Relaxed crystal structures

MgZnTe2 (I-42d), relaxed in r2SCAN:
{"group": "I-42d", "cell": {"a": 6.316, "c": 12.488}, "sites": [["Mg", "4a", 0, 0, 0], ["Zn", "4b", 0, 0, 0.5], ["Te", "8d", 0.2685, 0.25, 0.125]]}

Mg6Zn11As2Te14 (Fmm2), relaxed in r2SCAN:
{"group": "Fmm2", "cell": {"a": 17.509, "b": 17.632, "c": 12.455}, "sites": [["Zn", "4a", 0, 0, 0.01], ["Zn", "4a", 0, 0, 0.2245], ["Zn", "4a", 0, 0, 0.7414], ["Zn", "16e", 0.1265, 0.1122, -0.0029], ["Zn", "8d", 0.2424, 0, 0.2334], ["Zn", "8c", 0, 0.2578, 0.7309], ["Mg", "16e", 0.3747, 0.1253, -0.012], ["Mg", "8b", 0.25, 0.25, 0.2409], ["As", "8d", 0.1227, 0, 0.1145], ["Te", "8c", 0, 0.1243, 0.865], ["Te", "8d", 0.374, 0, 0.1224], ["Te", "8c", 0, 0.3785, 0.8531], ["Te", "16e", 0.2551, 0.1193, 0.3631], ["Te", "16e", 0.1224, 0.2575, 0.6093]]}

Mg7Zn10As2Te14 (Fmm2), relaxed in r2SCAN:
{"group": "Fmm2", "cell": {"a": 17.534, "b": 17.664, "c": 12.461}, "sites": [["Mg", "4a", 0, 0, 0.01], ["Zn", "4a", 0, 0, 0.2363], ["Zn", "4a", 0, 0, 0.7523], ["Zn", "16e", 0.1279, 0.1128, 0.0096], ["Zn", "8d", 0.2409, 0, 0.2427], ["Zn", "8c", 0, 0.2596, 0.7405], ["Mg", "16e", 0.3747, 0.125, -0.0003], ["Mg", "8b", 0.25, 0.25, 0.2541], ["As", "8d", 0.1229, 0, 0.1274], ["Te", "8c", 0, 0.1269, 0.8746], ["Te", "8d", 0.3741, 0, 0.1345], ["Te", "8c", 0, 0.3786, 0.8651], ["Te", "16e", 0.2549, 0.1188, 0.3746], ["Te", "16e", 0.1231, 0.2573, 0.621]]}

Cu2Mg5Zn10Te16 (I-42m), relaxed in r2SCAN:
{"group": "I-42m", "cell": {"a": 12.475, "c": 12.357}, "sites": [["Mg", "2a", 0, 0, 0], ["Mg", "8i", 0.2578, 0.2578, 0.2529], ["Cu", "4e", 0, 0, 0.2428], ["Zn", "8f", 0.26, 0, 0], ["Zn", "8g", 0.2418, 0, 0.5], ["Zn", "4d", 0, 0.5, 0.25], ["Te", "8i", 0.1262, 0.1262, 0.124], ["Te", "8i", 0.3833, 0.3833, 0.1257], ["Te", "16j", 0.1183, 0.3762, 0.3781]]}

Cu2Mg7Zn19Te27 (Imm2), relaxed in r2SCAN:
{"group": "Imm2", "cell": {"a": 13.104, "b": 13.147, "c": 18.597}, "sites": [["Mg", "2a", 0, 0, 0.008], ["Mg", "4c", 0.1675, 0, 0.7533], ["Mg", "8e", 0.1656, 0.332, 0.0855], ["Cu", "4c", 0.1656, 0, 0.0888], ["Zn", "4d", 0, 0.1832, 0.9157], ["Zn", "4d", 0, 0.1633, 0.2534], ["Zn", "8e", 0.3348, 0.1675, 0.9186], ["Zn", "2b", 0, 0.5, 0.588], ["Zn", "2b", 0, 0.5, 0.9151], ["Zn", "8e", 0.3313, 0.1602, 0.2497], ["Zn", "2b", 0, 0.5, 0.2573], ["Zn", "4c", 0.1646, 0, 0.4167], ["Zn", "4d", 0, 0.1683, 0.5828], ["Te", "2a", 0, 0, 0.1686], ["Te", "2a", 0, 0, 0.8446], ["Te", "8e", 0.1651, 0.1599, -0.0001], ["Te", "4c", 0.3293, 0, 0.165], ["Te", "4d", 0, 0.3387, 0.8305], ["Te", "4c", 0.338, 0, 0.84], ["Te", "4d", 0, 0.3339, 0.177], ["Te", "2a", 0, 0, 0.5017], ["Te", "4d", 0, 0.3341, 0.5022], ["Te", "4c", 0.3337, 0, 0.4956], ["Te", "8e", 0.1672, 0.1664, 0.3353], ["Te", "8e", 0.1607, 0.1729, 0.6689]]}

Cu2Mg11Zn15Te27 (R3m), relaxed in r2SCAN:
{"group": "R3m", "cell": {"a": 13.248, "c": 32.47}, "sites": [["Mg", "3a", 0, 0, 0.005], ["Mg", "9b", 0.891, 0.109, 0.8629], ["Mg", "18c", 0.67, 0.0059, 0.0844], ["Mg", "3a", 0, 0, 0.419], ["Cu", "3a", 0, 0, 0.0864], ["Cu", "3a", 0, 0, 0.7498], ["Zn", "9b", 0.12, 0.88, 0.9738], ["Zn", "9b", 0.7757, 0.2243, 0.976], ["Zn", "9b", 0.8924, 0.1076, 0.195], ["Zn", "9b", 0.1126, 0.8874, 0.3061], ["Zn", "9b", 0.5555, 0.4445, 0.8646], ["Te", "9b", 0.1073, 0.8927, 0.0556], ["Te", "9b", 0.89, 0.11, 0.9498], ["Te", "3a", 0, 0, 0.1658], ["Te", "9b", 0.2256, 0.7744, 0.9445], ["Te", "3a", 0, 0, 0.8294], ["Te", "9b", 0.7715, 0.2285, 0.0558], ["Te", "3a", 0, 0, 0.5053], ["Te", "18c", 0.6705, 0.6743, 0.1706], ["Te", "9b", 0.4445, 0.5555, 0.054], ["Te", "9b", 0.2227, 0.7773, 0.2797]]}

LiCuMg11Zn15Te27 (R3m), relaxed in r2SCAN:
{"group": "R3m", "cell": {"a": 13.261, "c": 32.55}, "sites": [["Mg", "3a", 0, 0, 0.005], ["Mg", "9b", 0.8901, 0.1099, 0.8634], ["Mg", "18c", 0.6701, 0.0051, 0.0841], ["Mg", "3a", 0, 0, 0.4186], ["Cu", "3a", 0, 0, 0.0863], ["Li", "3a", 0, 0, 0.7507], ["Zn", "9b", 0.1201, 0.8799, 0.9736], ["Zn", "9b", 0.7762, 0.2238, 0.9752], ["Zn", "9b", 0.8924, 0.1076, 0.1948], ["Zn", "9b", 0.1126, 0.8874, 0.3059], ["Zn", "9b", 0.5554, 0.4446, 0.8643], ["Te", "9b", 0.1072, 0.8928, 0.0553], ["Te", "9b", 0.8901, 0.1099, 0.9498], ["Te", "3a", 0, 0, 0.1655], ["Te", "9b", 0.2255, 0.7745, 0.9442], ["Te", "3a", 0, 0, 0.8328], ["Te", "9b", 0.7742, 0.2258, 0.0547], ["Te", "3a", 0, 0, 0.505], ["Te", "18c", 0.6705, 0.6743, 0.1702], ["Te", "9b", 0.4445, 0.5555, 0.0537], ["Te", "9b", 0.2227, 0.7773, 0.2792]]}

LiCuMg10Zn16Te27 (R3m), relaxed in r2SCAN:
{"group": "R3m", "cell": {"a": 13.241, "c": 32.442}, "sites": [["Mg", "3a", 0, 0, 0.005], ["Mg", "9b", 0.8902, 0.1098, 0.8634], ["Mg", "18c", 0.6688, 0.0039, 0.0842], ["Cu", "3a", 0, 0, 0.0864], ["Li", "3a", 0, 0, 0.7505], ["Zn", "9b", 0.12, 0.88, 0.9738], ["Zn", "9b", 0.7759, 0.2241, 0.9752], ["Zn", "9b", 0.8924, 0.1076, 0.1951], ["Zn", "9b", 0.1121, 0.8879, 0.3068], ["Zn", "9b", 0.5562, 0.4438, 0.8635], ["Zn", "3a", 0, 0, 0.418], ["Te", "9b", 0.1072, 0.8928, 0.0555], ["Te", "9b", 0.89, 0.11, 0.9499], ["Te", "3a", 0, 0, 0.1657], ["Te", "9b", 0.2256, 0.7744, 0.9446], ["Te", "3a", 0, 0, 0.8327], ["Te", "9b", 0.7744, 0.2256, 0.0548], ["Te", "3a", 0, 0, 0.5014], ["Te", "18c", 0.6706, 0.6743, 0.1704], ["Te", "9b", 0.4409, 0.5591, 0.0551], ["Te", "9b", 0.2226, 0.7774, 0.2791]]}

Cu2Mg9Zn14Te24 (Pm), relaxed in r2SCAN:
{"group": "Pm", "cell": {"a": 10.842, "b": 13.163, "c": 10.791, "beta": 109.7}, "sites": [["Mg", "1a", 0.018, 0, 0.008], ["Mg", "1a", 0.732, 0, 0.0084], ["Mg", "1a", 0.2589, 0, 0.4944], ["Mg", "2c", 0.3727, 0.1711, 0.8696], ["Mg", "2c", 0.5051, 0.3329, 0.2504], ["Mg", "1b", 0.1304, 0.5, 0.1223], ["Mg", "1b", 0.6276, 0.5, 0.6275], ["Cu", "2c", 0.1326, 0.1665, 0.1265], ["Zn", "1a", 0.0051, 0, 0.7322], ["Zn", "1a", 0.504, 0, 0.2609], ["Zn", "2c", 0.6385, 0.1684, 0.6276], ["Zn", "2c", 0.8804, 0.1672, 0.3727], ["Zn", "1b", 0.3791, 0.5, 0.8651], ["Zn", "1b", 0.8884, 0.5, 0.3757], ["Zn", "2c", 0.0022, 0.3343, 0.7428], ["Zn", "2c", 0.253, 0.3325, 0.4917], ["Zn", "2c", 0.7585, 0.3325, 0.0011], ["Te", "2c", 0.1168, 0.1664, 0.8729], ["Te", "2c", 0.3897, 0.1722, 0.6192], ["Te", "2c", 0.6381, 0.1616, 0.3813], ["Te", "2c", 0.8872, 0.1677, 0.1274], ["Te", "1b", 0.1311, 0.5, 0.8626], ["Te", "1b", 0.368, 0.5, 0.6163], ["Te", "1b", 0.6453, 0.5, 0.3792], ["Te", "1b", 0.8745, 0.5, 0.1244], ["Te", "1a", 0.2532, 0, 0.2387], ["Te", "1a", 0.4859, 0, 0.0094], ["Te", "1a", 0.7602, 0, 0.754], ["Te", "1a", 1.0013, 0, 0.4918], ["Te", "2c", 0.2498, 0.3257, 0.2475], ["Te", "2c", 0.5101, 0.3393, 0.9938], ["Te", "2c", 0.7625, 0.3297, 0.7561], ["Te", "2c", 0.0071, 0.3311, 0.4974]]}

Cu2Mg10Zn13Te24 (Pm), relaxed in r2SCAN:
{"group": "Pm", "cell": {"a": 10.86, "b": 13.204, "c": 10.815, "beta": 109.71}, "sites": [["Mg", "1a", 0.018, 0, 0.008], ["Mg", "1a", 0.7315, 0, 0.0061], ["Mg", "1a", 0.2595, 0, 0.4935], ["Mg", "2c", 0.3731, 0.1711, 0.868], ["Mg", "2c", 0.502, 0.3314, 0.2477], ["Mg", "1b", 0.131, 0.5, 0.1196], ["Mg", "1b", 0.6262, 0.5, 0.6275], ["Cu", "2c", 0.1319, 0.1659, 0.1266], ["Zn", "1a", 0.0062, 0, 0.732], ["Zn", "1a", 0.5037, 0, 0.2586], ["Zn", "2c", 0.6396, 0.1672, 0.6247], ["Zn", "2c", 0.8808, 0.1652, 0.3714], ["Zn", "1b", 0.3789, 0.5, 0.864], ["Mg", "1b", 0.8881, 0.5, 0.3741], ["Zn", "2c", 0.0039, 0.3325, 0.7444], ["Zn", "2c", 0.2557, 0.331, 0.4919], ["Zn", "2c", 0.7572, 0.331, -0.0043], ["Te", "2c", 0.1181, 0.1655, 0.874], ["Te", "2c", 0.392, 0.1712, 0.6185], ["Te", "2c", 0.638, 0.1613, 0.3786], ["Te", "2c", 0.8863, 0.1674, 0.1255], ["Te", "1b", 0.1312, 0.5, 0.8605], ["Te", "1b", 0.367, 0.5, 0.6154], ["Te", "1b", 0.6347, 0.5, 0.3767], ["Te", "1b", 0.8728, 0.5, 0.1119], ["Te", "1a", 0.2534, 0, 0.2382], ["Te", "1a", 0.4857, 0, 0.0074], ["Te", "1a", 0.7613, 0, 0.7525], ["Te", "1a", 1.0021, 0, 0.4915], ["Te", "2c", 0.2476, 0.3253, 0.2462], ["Te", "2c", 0.5099, 0.3392, 0.992], ["Te", "2c", 0.7622, 0.3287, 0.7521], ["Te", "2c", 0.0121, 0.3242, 0.5013]]}
